Relaxed surfaces of Cu2MgSiTeSe3 (Cm)

Miller indices refer to the conventional cell with roughly a = 8.3 Å, b = 8.2 Å, c = 6.9 Å, beta = 126.0°. A slab's termination, or an adsorbate's site, needn't be the most stable one. Unless it was free, the lattice is the bulk crystal's, which may come from another functional.

A (11-2) slab (8 Cu, 4 Mg, 12 Se, 4 Si and 4 Te atoms), relaxed in r2SCAN+rVV10 with the first 12 atoms held:
32
Lattice="5.7774 0 0 -2.7804 10.329 0 0 0 26.4676" pbc="T T F"
Te -0.052 2.168 11.244
Cu 4.339 4.281 11.524
Se 0.217 5.993 11.933
Mg -1.239 8.132 12.131
Se 0.236 10.182 12.629
Cu 1.578 1.718 13.142
Se 2.816 3.785 13.326
Si 1.489 5.613 13.827
Te 2.919 7.611 14.327
Cu 1.533 9.724 14.607
Se 0.191 1.107 15.016
Mg 4.512 3.246 15.214
Se -0.124 3.201 7.3
Te 0.017 7.139 7.759
Si -0.92 4.964 8.29
Se 3.11 0.511 8.787
Mg 1.667 2.617 9.077
Cu -1.093 8.971 9.052
Se 3.01 4.842 9.579
Cu 1.348 6.654 9.89
Se 2.757 8.611 10.288
Si 4.275 0.191 10.718
Se 0.155 5.364 15.68
Cu -1.488 7.105 16.408
Se -0.017 9.181 16.368
Si 1.528 0.733 16.9
Cu 1.953 5.495 17.143
Te 2.719 2.92 17.429
Mg 2.149 8.524 17.708
Cu 4.586 1.684 18.294
Se 3.406 6.54 18.525
Se 0.402 0.192 18.815

A (001) slab (8 Cu, 4 Mg, 12 Se, 4 Si and 4 Te atoms), relaxed in r2SCAN+rVV10 with the first 10 atoms held:
32
Lattice="5.7774 0 0 -0.0258 5.7774 0 0 0 36.3681" pbc="T T F"
Mg 1.239 4.518 15.24
Si 4.288 1.483 15.33
Se 5.568 0.209 16.755
Te 2.859 2.906 16.82
Cu 1.228 1.512 18.184
Cu 4.245 4.543 18.184
Se -0.009 3.162 19.443
Se 2.589 5.773 19.443
Mg 4.071 1.699 20.752
Si 1.317 4.441 20.842
Cu 1.409 1.394 8.289
Se 0.032 3.168 8.348
Se 2.845 5.469 8.357
Mg 4.225 1.539 9.705
Si 1.444 4.31 9.794
Se 2.722 3.02 11.226
Te 0.042 5.725 11.328
Cu 1.441 1.604 12.681
Cu 4.153 4.328 12.658
Se 2.962 0.209 13.928
Se 5.549 2.822 13.928
Te 5.699 0.091 22.33
Se 2.585 3.157 22.27
Cu 1.29 1.727 23.727
Cu 4.029 4.474 23.668
Se 2.836 0.325 24.949
Se 5.396 2.976 24.953
Mg 1.202 4.552 26.325
Si 4.171 1.596 26.356
Se 5.648 0.5 27.733
Te 2.634 2.769 28.005
Cu 4.156 4.612 27.987
